Relaxed structures: amorphous SiO2/HfO2 with an oxide layer of 50% Eu and 50% Sr

Each slab has the added oxide between SiO2 below and HfO2 above. Learned potentials melted, quenched and relaxed it. DFT then relaxed only its middle, for up to 12 steps.

A slab (Eu4Hf24O106Si24Sr4), relaxed in r2SCAN:
162
Lattice="10.5 0 0 0 10.5 0 0 0 29" pbc="T T F"
O 8.34 2.939 5.055
O 9.342 5.638 5.294
O 2.795 9.296 5.485
O 4.373 0.968 5.643
O 0.24 7.899 5.618
O 0.444 3.66 5.653
Si 9.357 4.074 5.741
O 2.63 5.498 5.759
O 7.881 7.636 6.015
O 5.598 9.187 6.065
O 5.832 3.13 6.183
Si 9.432 7.019 6.162
Si 4.148 9.952 6.19
O 2.979 3.093 6.26
Si 1.805 4.212 6.385
O 5.072 6.774 6.352
Si 1.552 8.604 6.358
Si 4.413 2.364 6.491
Si 7.42 2.819 6.463
Si 6.339 7.835 6.629
Si 3.541 6.37 6.807
O 8.438 3.956 7.139
O 2.469 7.542 7.222
O 0.802 9.751 7.221
O 7.462 1.465 7.396
O 9.897 6.681 7.702
O 1.189 4.68 7.841
O 3.784 10.035 7.783
O 4.423 2.023 8.079
O 3.766 5.393 8.082
O 6.7 7.83 8.207
O 9.77 1.144 8.447
Si 0.62 0.262 8.46
O 1.883 1.278 8.461
Si 3.447 0.871 8.644
Si 0.252 5.694 8.702
Si 8.202 1.289 8.851
O 7.521 5.408 9.3
O 7.713 10.376 9.39
Si 6.8 6.835 9.506
O 9.91 4.58 9.559
O 8.003 2.63 9.766
Si 3.961 5.567 9.756
O 0.652 6.792 9.763
O 0.785 9.918 9.858
O 5.325 6.409 10.011
Si 8.408 4.261 10.073
O 3.87 0.825 10.207
O 3.902 4.117 10.506
O 5.611 9.372 10.514
O 2.935 6.535 10.603
O 7.592 7.831 10.553
Si 7.238 9.447 10.621
Si 1.393 6.723 11.17
Si 4.388 10.156 11.202
O 3.072 9.206 11.258
Si 1.48 9.632 11.29
O 8.223 4.34 11.651
O 1.001 8.185 11.864
O 7.791 10.14 11.94
Si 3.865 3.603 12.094
O 1.263 0.348 12.301
O 2.577 2.623 12.415
O 1.187 5.751 12.381
Sr 7.726 2.09 12.536
O 5.252 2.899 12.6
O 4.828 10.444 12.71
O 3.856 4.94 13.039
Si 1.331 1.786 13.128
O 10.402 2.493 13.152
Sr 3.346 7.222 13.28
Sr 9.802 4.833 13.405
Sr 7.107 8.937 13.793
Eu 5.531 4.396 14.397
O 6.101 6.688 14.515
O 7.6 3.555 14.615
Eu 4.125 0.563 14.661
O 1.824 1.367 14.657
O 3.385 8.893 15.033
O 6.299 0.305 15.24
O 8.884 9.631 15.34
O 8.572 7.088 15.375
O 4.205 2.691 15.47
O 10.011 4.585 15.832
Si 7.033 6.83 15.848
O 1.088 7.04 16.313
O 8.928 1.761 16.441
Hf 8.334 3.711 16.417
O 4.352 5.069 16.357
Si 3.545 3.679 16.546
Hf 9.837 8.307 16.534
Hf 7.726 0.185 16.55
Eu 0.705 1.677 16.61
O 1.929 3.746 16.631
O 6.971 5.425 16.709
Hf 2.469 8.534 16.719
O 0.995 9.782 16.683
O 6.602 8.136 16.757
Hf 0.535 5.279 17.428
O 3.9 9.706 17.688
O 9.091 9.617 17.88
O 9.581 6.723 17.961
O 4.16 3.305 18.053
O 7.075 3.251 18.087
O 9.778 3.72 18.124
Hf 5.601 4.861 18.293
O 4.735 6.777 18.33
Hf 5.547 8.715 18.447
O 6.712 10.479 18.392
O 1.758 1.766 18.746
O 2.075 8.036 18.757
O 1.945 5.137 18.989
O 7.119 5.296 19.534
Eu 2.679 10.294 19.55
Hf 2.932 3.133 19.65
Hf 8.448 3.449 19.598
Hf 3.181 6.695 19.669
Hf 8.521 6.781 19.717
O 7.097 8.272 19.661
Hf 8.289 10.05 19.666
O 9.022 1.494 20.021
O 4.31 4.881 20.11
O 4.014 1.56 20.212
O 4.28 8.542 20.167
O 9.56 8.53 20.235
O 9.549 5.066 20.254
O 3.009 3.265 21.803
O 8.261 3.265 21.793
O 3.011 6.764 21.804
O 8.262 6.764 21.793
O 3.009 10.266 21.804
O 8.26 10.266 21.794
O 0.288 3.262 21.993
O 5.535 3.26 21.998
O 0.289 6.762 21.991
O 5.536 6.759 21.996
O 0.287 10.26 21.994
O 5.535 10.26 21.998
Hf 4.422 1.511 22.29
Hf 9.674 1.511 22.278
Hf 4.422 5.01 22.29
Hf 9.674 5.011 22.278
Hf 4.424 8.51 22.288
Hf 9.675 8.51 22.277
Hf 1.757 3.26 23.386
Hf 7.011 3.259 23.38
Hf 1.757 6.76 23.385
Hf 7.011 6.759 23.379
Hf 1.757 10.259 23.386
Hf 7.011 10.259 23.38
O 8.304 5.012 23.748
O 8.303 8.512 23.747
O 0.611 1.51 23.806
O 3.052 1.514 23.762
O 5.865 1.51 23.811
O 8.304 1.513 23.75
O 0.61 5.012 23.807
O 3.051 5.011 23.761
O 5.864 5.01 23.811
O 0.61 8.509 23.808
O 3.052 8.513 23.76
O 5.864 8.509 23.811

A slab (Eu4Hf24O106Si24Sr4), relaxed in r2SCAN:
162
Lattice="10.5 0 0 0 10.5 0 0 0 29" pbc="T T F"
O 6.88 1.986 5.23
O 9.453 3.037 5.22
O 0.9 5.006 5.324
O 8.8 5.603 5.444
O 7.811 8.13 5.465
O 8.746 0.333 5.603
O 3.539 5.602 5.621
O 6.226 5.941 5.724
Si 8.409 1.913 5.806
Si 9.922 4.499 5.84
O 1.839 7.519 5.834
O 4.389 0.881 5.883
O 4.967 3.49 5.929
Si 2.026 5.938 6.087
Si 7.684 6.596 6.067
O 2.057 10.131 6.135
Si 5.539 1.998 6.153
Si 4.941 5.082 6.24
O 10.185 8.838 6.153
Si 8.664 9.329 6.214
Si 1.22 8.806 6.577
Si 3.386 0.126 6.924
O 8.416 2.32 7.377
O 10.035 4.465 7.469
O 3.985 9.291 7.61
O 5.978 1.661 7.699
O 1.813 5.718 7.688
O 7.998 6.759 7.681
O 8.048 9.364 7.734
O 4.933 5.23 7.843
O 3.024 1.074 8.168
O 1.264 8.725 8.198
O 1.68 3.224 8.266
Si 0.859 4.606 8.383
O 5.887 7.891 8.392
Si 7.259 2.281 8.493
Si 7.469 8.053 8.533
Si 4.512 8.521 8.911
Si 2.799 2.357 9.061
O 6.739 3.679 9.148
O 4.165 3.152 9.189
Si 5.221 4.339 9.162
O 7.836 1.103 9.52
O 3.599 7.394 9.562
Si 0.789 9.057 9.692
O 10.035 10.091 9.673
O 0.126 4.869 9.797
O 7.855 8.653 9.994
O 4.92 9.672 10.063
Si 8.482 10.216 10.114
O 4.907 5.242 10.454
O 0.485 7.694 10.49
O 1.99 9.778 10.489
O 2.462 1.849 10.557
Si 3.96 6.501 10.888
Si 9.995 4.434 11.244
Si 2.334 0.508 11.447
O 2.481 6.092 11.424
O 5.936 1.361 11.45
O 0.217 2.999 11.451
Si 5.182 10.46 11.466
O 8.377 10.386 11.742
Si 1.108 6.923 11.79
O 8.509 4.288 11.918
O 4.829 7.278 11.957
O 10.498 5.747 12.107
O 3.713 0.143 12.232
O 1.222 0.816 12.594
O 5.975 9.558 12.619
Eu 7.368 2.217 12.941
Si 0.713 2.372 12.857
Si 7.601 9.608 12.995
O 1.244 7.839 13.08
O 7.942 8.047 13.202
O 1.8 3.303 13.577
Eu 8.711 6.019 13.719
O 9.896 2.205 13.822
Hf 5.574 7.203 13.796
O 7.892 0.193 14.151
O 6.499 5.535 14.282
O 5.765 2.135 14.456
O 3.922 6.527 14.471
Sr 4.157 4.053 14.646
Sr 4.423 0.041 14.914
O 0.009 5.795 14.874
Sr 0.022 10.44 15.035
Eu 1.849 6.962 15.072
O 5.941 8.618 15.174
Eu 0.322 3.71 15.376
O 8.443 3.977 15.78
O 1.589 1.69 15.899
O 8.213 7.018 15.99
O 2.067 9.017 15.97
O 2.293 4.896 16.124
Sr 7.197 1.778 16.518
Hf 7.471 5.309 16.843
Hf 7.17 8.591 16.753
O 8.519 10.153 16.931
O 5.762 10.256 17.239
O 5.952 3.919 17.285
O 6.177 6.944 17.505
O 0.464 3.502 17.637
O 1.068 6.951 17.711
O 0.476 10.481 17.651
Hf 1.7 1.72 17.825
Hf 1.909 8.953 17.919
Hf 1.973 4.992 18.025
O 3.001 0.272 18.308
O 3.074 3.15 18.278
O 8.758 5.231 18.436
O 3.665 8.399 18.623
O 8.618 1.754 18.717
O 8.6 8.349 18.66
O 3.689 5.527 18.793
Hf 9.375 10.292 18.767
Hf 4.913 3.668 18.964
Hf 4.85 10.354 18.966
Hf 9.948 6.944 19.058
Hf 5.037 6.997 19.112
Hf 9.661 3.368 19.154
O 5.562 1.755 19.43
O 0.523 8.726 19.532
O 0.592 1.884 19.59
O 0.576 5.188 19.606
O 5.977 8.79 19.62
O 6.026 5.235 19.658
O 4.645 0 21.196
O 4.644 3.497 21.197
O 9.893 3.493 21.189
O 4.644 6.998 21.196
O 9.892 6.996 21.189
O 9.894 10.498 21.193
O 7.174 0.002 21.391
O 1.924 3.499 21.384
O 7.173 3.5 21.39
O 1.923 6.997 21.389
O 7.173 7.001 21.396
O 1.924 10.496 21.387
Hf 0.809 1.747 21.67
Hf 6.058 1.75 21.68
Hf 0.811 5.246 21.671
Hf 6.061 5.25 21.681
Hf 0.811 8.747 21.672
Hf 6.062 8.751 21.679
Hf 8.648 -0.001 22.779
Hf 3.394 3.497 22.779
Hf 8.649 3.497 22.777
Hf 3.397 6.996 22.78
Hf 8.651 6.998 22.78
Hf 3.397 10.497 22.779
O 9.946 1.748 23.149
O 9.947 5.245 23.145
O 9.947 8.743 23.148
O 2.252 1.75 23.195
O 4.694 1.747 23.156
O 7.503 1.751 23.204
O 2.252 5.247 23.201
O 4.695 5.249 23.155
O 7.505 5.248 23.206
O 2.252 8.748 23.202
O 4.695 8.747 23.152
O 7.505 8.754 23.206

A slab (Eu4Hf24O106Si24Sr4), relaxed in r2SCAN:
162
Lattice="10.5 0 0 0 10.5 0 0 0 30" pbc="T T F"
O 8.882 0.385 5.394
O 0.942 1.291 5.487
O 3.593 0.827 5.621
O 0.524 9.231 5.616
O 6.196 0.616 5.706
O 0.556 6.672 5.848
Si 10.387 0.167 5.973
O 2.601 3.229 6.129
Si 7.65 1.052 6.239
Si 2.325 1.642 6.23
O 7.774 2.646 6.186
O 9.667 4.363 6.345
O 2.803 8.039 6.353
O 5.389 7.23 6.536
Si 1.197 8.036 6.469
Si 4.857 0.524 6.604
O 7.023 5.058 6.609
O 4.294 5.002 6.94
Si 0.125 5.529 6.914
Si 8.195 3.984 6.966
Si 5.708 5.776 7.197
Si 4.173 8.086 7.213
Si 2.924 4.26 7.344
O 4.696 9.592 7.305
O 10.269 0.291 7.584
O 1.544 5.079 7.574
O 7.701 0.554 7.791
O 2.305 1.253 7.833
O 4.858 1.587 7.862
O 9.619 6.216 8.008
O 0.794 8.129 8.066
O 8.791 8.791 8.488
Si 8.999 10.402 8.494
O 8.339 3.732 8.562
Si 3.509 1.893 8.739
O 3.242 3.494 8.749
O 3.883 7.493 8.707
Si 9.894 7.629 8.744
O 5.988 5.991 8.785
Si 4.899 6.784 9.753
O 0.252 3.759 9.876
Si 9.188 3.836 9.922
O 9.041 0.299 10.056
O 3.718 1.502 10.295
O 10.048 7.397 10.35
O 8.632 5.229 10.643
O 5.75 7.882 10.616
O 4.207 5.734 10.711
O 8.392 2.733 10.816
Sr 2.237 4.368 11.021
Si 9.492 6.338 11.459
Si 8.838 10.322 11.593
O 2.574 10.262 11.73
Si 3.898 0.739 11.769
O 7.619 9.279 11.784
Si 6.043 8.804 11.94
O 5.198 10.232 11.863
Sr 6.288 5.266 12.009
O 10.322 9.815 12
O 0.291 5.656 12.213
Si 8.418 2.623 12.413
O 8.439 6.799 12.583
O 8.446 0.995 12.695
Si 1.271 10.078 12.668
O 4.074 1.841 12.953
O 9.742 3.335 12.963
O 7.064 3.172 13.051
O 5.752 7.927 13.268
O 1.252 0.968 13.504
Si 0.173 4.554 13.475
O 1.672 3.957 13.568
O 4.514 4.982 13.588
O 1.496 8.749 13.586
Eu 6.272 1.529 14.461
Hf 3.52 3.558 14.504
O 9.93 5.275 14.719
Eu 8.365 6.916 14.739
Eu 4.387 6.738 14.976
Si 1.176 1.206 15.122
Si 1.029 8.652 15.156
O 9.98 8.219 15.396
O 10.343 1.934 15.575
O 5.047 2.899 15.663
O 3.059 4.995 15.73
O 0.97 10.186 15.685
O 2.565 1.766 15.768
O 7.596 2.53 15.913
O 6.455 6.431 15.867
O 2.276 7.926 15.891
O 6.492 10.326 16.017
Sr 9.019 0.097 16.517
Sr 9.679 3.812 16.683
Hf 6.289 2.963 17.379
O 4.288 6.983 17.581
O 7.619 4.693 17.839
O 4.045 9.768 17.78
Hf 2.897 1.118 17.916
Eu 3.012 4.839 17.924
Hf 6.214 6.301 17.907
Hf 2.706 8.225 17.934
Hf 6.013 10.176 17.932
O 4.818 1.621 18.043
O 7.047 8.312 18.025
O 7.357 1.244 18.104
O 1.705 2.893 18.114
O 5.165 4.552 18.058
O 1.522 10 18.148
O 1.484 6.549 18.204
O 9.425 2.971 19.024
O 9.279 10.015 19.027
O 9.253 6.513 19.162
Hf 8.314 8.274 19.717
Hf 8.386 1.307 19.829
Hf 8.375 4.696 19.791
O 2.462 1.201 19.903
O 2.411 8.259 19.944
Hf 0.889 2.991 19.991
O 6.795 6.416 19.951
Hf 0.789 9.99 20.036
O 6.812 10.011 20.04
O 7.047 3.007 20.143
O 2.303 4.716 20.055
Hf 0.731 6.487 20.059
O 10.393 1.243 20.53
O 10.327 4.702 20.519
O 10.329 8.282 20.506
O 4.331 2.985 21.276
O 4.313 6.484 21.276
O 4.321 9.979 21.29
O 7.76 4.824 21.744
O 7.76 8.208 21.693
Hf 3.385 1.233 21.824
O 7.756 1.177 21.758
O 1.862 2.928 21.843
Hf 3.367 4.73 21.823
O 1.837 6.529 21.848
Hf 3.367 8.233 21.828
O 1.847 9.986 21.842
Hf 6.261 2.984 22.089
Hf 6.26 6.487 22.089
Hf 6.261 9.985 22.092
O 5.37 1.234 22.714
O 9.846 2.975 22.745
O 5.372 4.735 22.707
O 9.845 6.48 22.748
O 5.37 8.235 22.716
O 9.844 9.979 22.757
Hf 8.784 4.733 23.449
Hf 8.782 1.233 23.462
Hf 8.782 8.233 23.457
O 2.423 1.231 23.635
O 2.425 4.735 23.634
O 2.427 8.233 23.645
Hf 1.096 2.98 23.682
Hf 1.097 6.481 23.684
Hf 1.097 9.979 23.687
O 7.568 2.982 23.808
O 7.566 6.477 23.804
O 7.566 9.979 23.815
O 0.057 1.233 24.531
O 0.057 4.728 24.522
O 0.056 8.227 24.529

A slab (Eu4Hf24O106Si24Sr4), relaxed in r2SCAN:
162
Lattice="10.5 0 0 0 10.5 0 0 0 29" pbc="T T F"
O 8.595 2.858 5.193
O 0.786 3.398 5.37
O 10.207 0.818 5.458
O 5.875 2.416 5.515
O 2.65 5.409 5.532
O 3.262 2.797 5.668
O 3.583 8.041 5.742
O 1.741 9.798 5.734
Si 10.053 2.413 5.796
O 4.184 0.282 5.954
Si 7.246 3.088 6.095
Si 2.167 3.931 6.073
Si 4.482 1.883 6.199
O 9.866 8.601 6.152
O 5.073 6.066 6.306
Si 3.532 6.531 6.346
O 7.477 7.368 6.343
Si 3.209 9.513 6.329
Si 0.245 10.005 6.268
O 7.181 4.684 6.377
Si 6.567 6.095 6.88
Si 8.673 8.107 7.176
O 10.048 2.59 7.406
O 7.49 2.323 7.504
O 2.063 4.099 7.707
O 4.572 2.184 7.788
O 2.935 6.519 7.866
O 3.147 9.309 7.932
O 0.291 10.341 7.858
O 8.343 9.506 7.971
Si 8.811 2.454 8.426
O 8.938 7.068 8.445
O 6.499 6.269 8.501
Si 2.335 5.307 8.778
Sr 5.64 8.788 8.87
Si 9.527 10.202 8.868
O 6.06 0.507 9.275
O 8.962 1.143 9.331
Si 4.845 1.541 9.347
O 9.025 3.724 9.336
O 0.999 5.822 9.52
Si 7.781 6.592 9.508
Si 2.919 9.667 9.594
O 3.464 0.707 9.697
O 3.395 4.848 9.885
O 1.427 9.569 10.116
O 7.415 7.924 10.348
O 3.784 8.519 10.287
O 9.524 9.449 10.261
O 7.84 5.419 10.542
O 5.264 2.503 10.664
Si 8.821 4.172 10.884
Si 0.675 6.008 11.116
Si 0.319 9.122 11.227
Sr 7.358 0.821 11.405
O 0.169 7.495 11.409
O 10.119 4.873 11.543
Si 3.435 5.212 11.487
O 4.459 6.434 11.672
O 8.381 2.953 11.771
O 5.627 8.866 11.757
O 1.987 5.719 11.979
Si 7.05 8.104 11.962
O 3.697 3.827 12.249
Si 4.239 8.026 12.203
Si 5.12 3.054 12.293
O 0.253 9.861 12.594
O 7.26 6.753 12.697
O 2.853 8.62 12.688
O 7.916 9.233 12.717
O 6.2 4.138 12.832
O 5.236 1.78 13.279
O 4.938 7.646 13.767
O 7.896 0.94 13.869
Eu 8.122 3.178 14.093
Hf 6.191 5.882 14.132
Eu 1.284 8.675 14.223
Si 7.761 9.899 14.228
O 4.501 5.077 14.818
O 7.999 5.274 14.83
O 6.317 9.88 14.987
O 0.477 6.792 15.195
O 8.905 9.263 15.183
Hf 5.348 1.38 15.35
O 9.692 2.262 15.267
Hf 4.755 8.544 15.607
O 0.986 10.394 15.577
O 3.978 10.418 15.572
O 3.748 2.758 15.805
O 6.715 2.801 15.848
O 6.37 7.024 15.872
O 2.837 7.949 15.873
Sr 0.798 3.689 16.046
Si 4.021 4.362 16.149
Eu 8.948 6.944 16.088
Hf 9.765 0.522 16.178
O 2.645 5.044 16.727
Eu 2.476 0.831 17.007
Hf 1.592 6.879 17.016
O 5.116 4.678 17.369
O 5.458 1.414 17.503
O 0.398 1.642 17.509
O 10.349 5.351 17.462
O 0.115 8.181 17.491
O 5.03 8.271 17.582
Hf 6.582 3.182 17.915
Hf 6.285 6.649 17.978
O 8.928 10.491 17.973
O 7.972 7.684 18.18
O 7.555 5.065 18.297
O 2.978 2.368 18.578
O 8.367 2.747 18.673
O 2.608 7.126 18.735
O 3.107 10.171 18.715
Hf 9.57 8.519 19.112
Hf 9.816 1.426 19.194
Hf 9.424 4.834 19.182
Hf 4.447 1.278 19.301
Sr 3.1 4.659 19.297
Hf 4.008 8.489 19.309
O 5.54 3.013 19.671
O 0.166 3.304 19.743
O 5.341 6.783 19.703
O 10.225 6.641 19.765
O 5.384 10.039 19.839
O 0.12 10.139 19.818
O 4.149 1.405 21.393
O 9.399 1.41 21.387
O 4.145 4.908 21.39
O 9.394 4.91 21.388
O 4.147 8.408 21.393
O 9.397 8.402 21.39
O 1.424 1.403 21.589
O 6.676 1.405 21.579
O 1.422 4.905 21.593
O 6.672 4.905 21.581
O 1.424 8.398 21.591
O 6.674 8.405 21.581
Hf 0.31 3.154 21.874
Hf 5.559 3.154 21.871
Hf 0.308 6.652 21.88
Hf 5.558 6.654 21.87
Hf 0.311 10.152 21.874
Hf 5.558 10.155 21.875
Hf 2.896 1.402 22.978
Hf 8.146 1.405 22.97
Hf 2.897 4.902 22.979
Hf 8.143 4.904 22.972
Hf 2.896 8.401 22.98
Hf 8.143 8.403 22.972
O 4.189 3.154 23.344
O 9.437 3.156 23.343
O 4.192 6.654 23.347
O 4.189 10.157 23.35
O 9.437 10.157 23.34
O 1.747 3.153 23.405
O 6.995 3.154 23.398
O 1.749 6.652 23.411
O 6.996 6.655 23.396
O 9.437 6.653 23.352
O 1.747 10.15 23.403
O 6.997 10.155 23.398

A slab (Eu4Hf24O106Si24Sr4), relaxed in r2SCAN:
162
Lattice="10.5 0 0 0 10.5 0 0 0 29" pbc="T T F"
O 2.804 2.815 5.191
O 8.186 3.61 5.172
O 5.684 2.677 5.338
O 4.209 0.537 5.402
O 9.304 6.249 5.429
O 0.268 4.088 5.512
O 7.726 0.898 5.556
O 0.856 7.983 5.614
Si 4.201 2.12 5.764
Si 7.235 2.443 5.847
Si 9.264 4.665 5.845
O 6.186 9.282 5.835
O 3.549 8.567 5.922
O 8.827 8.846 5.855
Si 1.425 3.113 6.083
Si 9.853 7.605 6.165
Si 4.667 9.713 6.223
Si 7.643 9.903 6.248
O 0.707 1.694 6.476
Si 2.077 8.446 6.597
O 1.689 9.894 7.202
O 4.124 2.274 7.37
O 8.797 4.752 7.4
O 7.365 2.613 7.469
O 1.978 3.761 7.468
Si 0.971 0.713 7.759
O 2.145 7.383 7.83
O 10.065 7.369 7.791
O 4.688 10.034 7.811
O 7.71 10.076 7.858
Si 2.926 2.761 8.337
Si 7.881 3.848 8.387
O 10.11 0.345 8.522
Si 6.186 9.873 8.623
O 1.993 1.491 8.767
Si 0.854 7.152 8.794
O 6.199 8.356 9.207
O 8.953 2.821 9.255
O 6.989 4.698 9.369
O 0.597 5.707 9.492
O 3.561 3.583 9.556
Si 9.544 1.37 9.807
O 5.869 0.339 9.909
O 1.04 8.233 9.936
Sr 2.845 9.524 10.274
O 8.299 0.602 10.531
Si 6.299 7.902 10.776
Si 0.232 5.035 10.907
Si 7.483 5.092 10.899
O 0.092 1.514 10.997
O 1.357 3.822 10.954
Si 3.002 3.926 11.043
O 9.111 4.757 11.04
O 7.303 6.693 10.979
Si 6.915 0.201 11.186
O 4.755 7.621 11.234
O 3.529 5.361 11.604
O 6.867 9.148 11.632
O 3.384 2.729 12.034
O 6.673 4.288 11.978
O 0.576 5.722 12.324
Si 4.023 6.704 12.41
O 1.939 10.086 12.448
O 6.538 1.068 12.487
Eu 1.496 1.816 12.774
O 2.812 7.637 12.923
Sr 8.224 3.02 13.082
O 0.23 8.148 13.292
Si 1.724 8.79 13.38
O 0.049 3.432 13.634
O 5.085 6.301 13.56
Si 0.766 4.896 13.74
Sr 4.468 3.721 14.011
Si 6.261 0.65 14.117
O 2.273 4.756 14.245
O 4.958 10.22 14.236
O 8.237 7.299 14.346
Si 9.851 7.369 14.439
O 7.736 0.306 14.717
O 2.798 1.712 14.726
O 5.976 2.091 14.801
O 0.001 5.903 14.792
O 2.034 9.287 14.935
Hf 6.496 6.34 15.037
O 7.263 4.515 15.102
Hf 3.454 0.143 15.561
O 10.132 8.345 15.686
O 6.135 8.138 15.985
Eu 8.126 9.166 16.332
Eu 7.573 2.524 16.358
O 5.08 5.809 16.432
Sr 2.295 5.506 16.574
O 3.004 7.833 16.931
Hf 1.067 8.817 17.038
O 4.892 10.351 17.068
O 2.29 0.001 17.39
Hf 4.794 8.241 17.476
O 7.445 0.602 17.64
O 10.021 9.924 17.612
O 3.735 3.806 17.68
O 0.599 6.931 17.716
O 8.1 7.219 17.68
O 6.338 3.211 17.985
O 9.103 3.303 18.029
Hf 5.354 4.99 18.262
O 5.484 6.973 18.821
Hf 5.719 0.326 18.916
O 1.581 4.758 19.146
O 6.835 9.172 19.298
Eu 8.803 10.396 19.339
O 1.512 1.972 19.352
Hf 3.098 3.342 19.446
Hf 0.07 3.428 19.352
Hf 7.468 7.166 19.442
O 1.457 8.765 19.392
O 4.19 9.397 19.35
Hf 2.498 10.486 19.394
Hf 7.639 3.212 19.579
O 7.012 5.12 19.563
Hf 0.544 6.919 19.603
O 4.064 1.501 19.839
O 4.293 4.836 20.022
O 9.421 8.182 20.009
O 6.779 1.532 20.061
O 9.402 1.927 20.11
O 9.714 5.184 20.066
O 2.845 3.361 21.647
O 2.85 6.867 21.646
O 8.096 3.369 21.65
O 8.098 6.866 21.652
O 2.849 10.373 21.651
O 8.1 10.366 21.651
O 0.124 3.367 21.847
O 5.374 3.364 21.844
O 0.126 6.865 21.84
O 5.376 6.867 21.848
O 0.126 10.366 21.849
O 5.378 10.367 21.842
Hf 4.259 1.615 22.135
Hf 9.512 1.616 22.135
Hf 4.263 5.115 22.13
Hf 9.51 5.116 22.135
Hf 4.264 8.617 22.132
Hf 9.512 8.615 22.135
Hf 1.597 3.365 23.234
Hf 6.845 3.365 23.235
Hf 1.598 6.864 23.23
Hf 6.848 6.865 23.238
Hf 1.598 10.366 23.236
Hf 6.847 10.366 23.234
O 2.891 1.617 23.61
O 8.139 1.618 23.606
O 2.892 5.115 23.6
O 8.141 5.117 23.61
O 2.892 8.617 23.602
O 8.142 8.616 23.608
O 0.449 1.616 23.662
O 5.698 1.615 23.661
O 0.451 5.118 23.66
O 5.7 5.115 23.659
O 0.451 8.613 23.661
O 5.701 8.619 23.663

A slab (Eu4Hf24O106Si24Sr4), relaxed in r2SCAN:
162
Lattice="10.5 0 0 0 10.5 0 0 0 29" pbc="T T F"
O 7.322 1.73 5.111
O 6.641 9.567 5.191
O 9.236 10.458 5.22
O 0.609 8.67 5.336
O 7.77 4.581 5.429
O 7.495 7.1 5.377
O 1.306 0.767 5.58
O 10.034 6.24 5.643
Si 7.697 0.242 5.664
O 2.22 6.694 5.837
O 4.83 7.526 5.779
Si 6.352 8.117 5.923
Si 0.179 10.134 5.875
Si 7.357 3.101 6.018
Si 8.454 5.959 6.019
O 3.028 2.708 6.05
O 4.219 4.967 6.139
Si 0.727 7.261 6.137
Si 3.73 6.478 6.403
O 5.844 3.1 6.635
Si 1.938 1.7 6.752
Si 4.263 3.494 6.806
O 8.655 2.882 6.946
O 7.672 0.173 7.298
O 6.643 8.289 7.506
O 0.143 10.117 7.505
O 0.671 2.4 7.553
O 8.443 6.073 7.652
O 0.541 7.594 7.737
O 2.887 0.908 7.838
O 3.634 6.554 8.001
Si 9.725 2.888 8.134
Si 7.491 9.409 8.307
O 3.903 3.24 8.398
Si 0.024 8.908 8.585
O 8.91 8.79 8.708
O 10.012 4.357 8.768
Si 3.531 1.797 9.013
Si 8.834 5.407 9.079
O 4.784 0.883 9.361
O 9.054 2.137 9.446
Si 4.261 6.96 9.472
O 6.909 9.901 9.699
O 5.79 6.713 9.804
O 3.925 8.583 9.795
O 7.738 4.41 9.88
O 0.487 8.667 10.118
O 2.549 2.046 10.248
O 9.217 6.527 10.195
Si 5.965 0.506 10.353
Si 8.001 2.871 10.472
O 6.703 1.906 10.609
O 3.353 6.182 10.63
Si 10.088 7.647 11.092
Si 4.023 9.212 11.278
Si 2.216 1.302 11.639
O 2.79 10.219 11.613
O 5.326 10.191 11.613
Sr 7.067 6.48 11.723
O 0.66 1.134 11.913
O 8.391 3.013 12.023
O 0.538 6.737 12.012
O 9.044 8.48 11.99
Si 3.797 6.35 12.183
O 4.152 7.977 12.354
O 5.045 5.449 12.66
O 3.043 2.031 12.835
Eu 9.768 10.465 13.021
O 2.619 5.84 13.211
Si 1.277 6.811 13.476
Si 7.88 2.914 13.621
Eu 4.19 3.625 13.838
O 1.689 8.314 13.805
O 6.262 2.803 13.93
O 8.598 1.531 14.152
O 8.488 4.29 14.204
Sr 2.762 10.4 14.202
O 0.386 6.274 14.714
O 0.471 0.019 14.771
O 5.437 7.802 15.565
Eu 9.787 4.721 15.828
O 3.83 2.902 15.906
Sr 0.713 8.374 16.146
Eu 9.923 1.288 16.23
O 0.883 3.067 16.304
O 3.387 9.599 16.317
O 3.026 6.887 16.39
Si 4.049 8.125 16.373
Sr 6.087 1.921 16.536
O 8.858 9.869 16.686
O 8.406 3.015 16.778
O 8.152 6.142 16.784
Hf 6.351 6.941 17.174
Hf 2.481 2.748 17.431
O 1.538 0.806 17.835
O 5.274 5.45 17.904
O 4.672 8.103 17.936
O 4.136 1.355 18.175
O 2.443 4.652 18.215
O 10.021 4.764 18.311
O 10.025 8.067 18.334
O 2.176 8.231 18.417
Hf 3.305 6.446 18.539
Hf 3.111 10.052 18.547
O 9.371 1.272 18.554
O 7.379 7.903 18.601
Hf 8.436 9.741 18.552
O 6.764 0.245 18.684
Hf 8.521 3.21 18.73
Hf 8.839 6.462 18.738
O 6.581 2.827 18.93
O 1.712 2.738 19.549
O 7.611 5.041 19.491
Hf 0.496 1.148 19.794
Hf 5.425 1.237 19.787
Hf 5.667 4.621 19.833
Hf 0.907 4.578 19.854
Hf 0.781 8.186 19.93
O 1.829 6.375 19.992
O 1.726 10.046 20.062
O 4.458 6.179 20.224
O 4.336 10.113 20.182
O 9.811 3.019 20.341
O 9.69 9.843 20.26
O 4.539 3.025 20.356
O 9.896 6.47 20.397
O 5.727 1.183 21.949
O 5.725 4.686 21.95
O 5.726 8.182 21.948
O 0.478 1.183 21.96
O 0.477 4.681 21.956
O 0.479 8.187 21.955
O 3.2 1.186 22.142
O 8.452 1.184 22.149
O 3.196 4.684 22.141
O 8.451 4.685 22.149
O 3.2 8.184 22.149
O 8.449 8.187 22.144
Hf 4.316 2.936 22.429
Hf 9.568 2.935 22.441
Hf 4.313 6.433 22.431
Hf 9.564 6.437 22.435
Hf 4.316 9.936 22.429
Hf 9.568 9.934 22.44
Hf 1.734 1.183 23.541
Hf 6.98 1.182 23.535
Hf 1.73 4.682 23.539
Hf 6.977 4.684 23.536
Hf 1.73 8.184 23.54
Hf 6.977 8.183 23.534
O 0.435 2.935 23.917
O 5.684 2.937 23.902
O 0.432 6.438 23.907
O 5.679 6.434 23.906
O 0.438 9.933 23.915
O 5.684 9.935 23.903
O 2.879 2.934 23.958
O 8.124 2.934 23.962
O 2.874 6.43 23.96
O 8.122 6.436 23.959
O 2.88 9.937 23.959
O 8.126 9.932 23.962
